Relaxed structures: P63/mmc Re(0001) on Fm-3m HfO2(111)

7 cells of Re(0001) on 4 of HfO2(111), with [1-540] along [10-1]; the film is strained by −2.1% and −2.1% in the plane and +1.2% along its normal. The learned potential PET-MAD placed the film on the substrate, for up to three pairs of terminations. DFT then relaxed up to 6 Å on each side of the interface, with the rest of the substrate held and the rest of the film rigid, and the same atoms of each slab alone.

The interface (Hf28O56Re42), relaxed in r2SCAN+rVV10:
126
Lattice="7.1247 0 0 -3.5624 6.1702 0 0 0 46.08" pbc="T T F"
O 0.002 2.056 6.912
O 3.564 2.056 6.912
O -1.779 5.141 6.912
O 1.783 5.141 6.912
Hf 1.778 3.079 7.71
Hf 5.341 3.079 7.71
Hf -0.003 6.164 7.71
Hf 3.559 6.164 7.71
O 1.782 1.027 8.443
O 5.344 1.027 8.443
O 0.001 4.112 8.443
O 3.563 4.112 8.443
O 1.781 3.083 9.844
O 5.344 3.083 9.844
O 0 6.168 9.844
O 3.562 6.168 9.844
Hf 1.775 1.026 10.586
Hf 5.337 1.026 10.586
Hf -0.006 4.111 10.586
Hf 3.556 4.111 10.586
O 0 2.055 11.314
O 3.562 2.055 11.314
O -1.782 5.14 11.314
O 1.781 5.14 11.314
O 1.781 1.028 12.781
O 5.343 1.028 12.781
O 0 4.114 12.781
O 3.562 4.114 12.781
Hf 0 2.057 13.509
Hf 3.562 2.057 13.509
Hf -1.781 5.142 13.509
Hf 1.781 5.142 13.509
O 0 0 14.236
O 3.562 0 14.236
O -1.781 3.085 14.236
O 1.781 3.085 14.236
O 0 2.057 15.69
O 3.562 2.057 15.69
O -1.781 5.142 15.69
O 1.781 5.142 15.69
Hf 0 0 16.417
Hf 3.562 0 16.417
Hf -1.781 3.085 16.417
Hf 1.781 3.085 16.417
O 1.781 1.028 17.145
O 5.343 1.028 17.145
O 0 4.114 17.145
O 3.562 4.114 17.145
O 0 0 18.599
O 3.562 0 18.599
O -1.781 3.085 18.599
O 1.781 3.085 18.599
Hf 1.781 1.028 19.326
Hf 5.343 1.028 19.326
Hf 0 4.114 19.326
Hf 3.562 4.114 19.326
O 0 2.057 20.053
O 3.562 2.057 20.053
O -1.781 5.142 20.053
O 1.781 5.142 20.053
O 1.707 0.983 21.461
O 5.422 0.952 21.513
O 3.535 4.222 21.515
O 0.041 4.139 21.607
Hf 3.576 2.066 22.185
Hf 0.008 2.069 22.275
Hf -1.768 5.146 22.278
Hf 1.794 5.151 22.253
O 5.258 3.04 22.851
O 3.515 0.153 22.97
O 1.886 2.959 22.965
O 0.059 0.04 23.157
O 1.571 5.004 24.328
O -0.041 2.387 24.434
O -1.531 4.971 24.444
O 3.618 2.097 24.589
Hf 3.583 0.046 25.132
Hf 1.816 3.086 25.127
Hf 0.039 0.015 25.239
Hf 5.305 3.067 25.243
O 1.7 1.056 25.69
O 5.425 0.867 25.759
O 3.58 4.25 25.803
O 0.203 4.285 26.434
Re 1.199 1.281 27.932
Re 5.693 0.478 27.984
Re -0.878 3.069 27.999
Re 4.131 4.781 27.971
Re 3.684 2.181 28.143
Re 1.638 3.971 28.094
Re -0.407 5.687 28.09
Re -0.39 1.585 30.119
Re -1.94 6.023 30.146
Re 4.194 0.71 30.19
Re 2.138 2.476 30.189
Re 4.713 3.377 30.168
Re 0.12 4.24 30.177
Re 2.683 5.141 30.163
Re 5.723 0.42 32.509
Re 1.134 1.304 32.512
Re 3.682 2.188 32.495
Re -0.897 3.059 32.501
Re 1.65 3.952 32.49
Re 4.198 4.833 32.505
Re -0.392 5.712 32.491
Re 4.193 0.718 34.693
Re -0.387 1.599 34.693
Re 2.157 2.481 34.693
Re 4.702 3.362 34.693
Re 0.121 4.244 34.693
Re 2.666 5.125 34.693
Re -1.914 6.007 34.693
Re 5.717 0.426 36.967
Re 1.137 1.307 36.967
Re 3.681 2.189 36.967
Re -0.899 3.07 36.967
Re 1.646 3.952 36.967
Re 4.19 4.833 36.967
Re -0.39 5.715 36.967
Re 4.192 0.717 39.138
Re -0.388 1.599 39.138
Re 2.156 2.48 39.138
Re 4.701 3.361 39.138
Re 0.121 4.243 39.138
Re 2.665 5.124 39.138
Re -1.915 6.006 39.138

The strained slab of P63/mmc Re(0001) alone (Re42), relaxed in r2SCAN+rVV10:
42
Lattice="7.1247 0 0 -3.5624 6.1702 0 0 0 25.6" pbc="T T F"
Re 5.611 0.315 7.27
Re 1.031 1.197 7.271
Re 3.575 2.078 7.27
Re -1.005 2.96 7.271
Re 1.54 3.841 7.271
Re 4.084 4.723 7.27
Re -0.496 5.604 7.271
Re 4.082 0.607 9.397
Re -0.498 1.488 9.397
Re 2.046 2.369 9.397
Re 4.591 3.251 9.397
Re 0.011 4.132 9.397
Re 2.555 5.014 9.397
Re -2.025 5.895 9.397
Re 5.612 0.315 11.726
Re 1.032 1.196 11.726
Re 3.576 2.078 11.726
Re -1.004 2.959 11.726
Re 1.541 3.84 11.726
Re 4.085 4.722 11.726
Re -0.495 5.603 11.726
Re 4.083 0.608 13.924
Re -0.497 1.489 13.924
Re 2.047 2.37 13.924
Re 4.592 3.252 13.924
Re 0.011 4.133 13.924
Re 2.556 5.015 13.924
Re -2.024 5.896 13.924
Re 5.607 0.316 16.198
Re 1.027 1.197 16.198
Re 3.571 2.079 16.198
Re -1.009 2.96 16.198
Re 1.536 3.841 16.198
Re 4.08 4.723 16.198
Re -0.5 5.604 16.198
Re 4.082 0.607 18.369
Re -0.498 1.488 18.369
Re 2.046 2.37 18.369
Re 4.591 3.251 18.369
Re 0.011 4.133 18.369
Re 2.555 5.014 18.369
Re -2.025 5.896 18.369
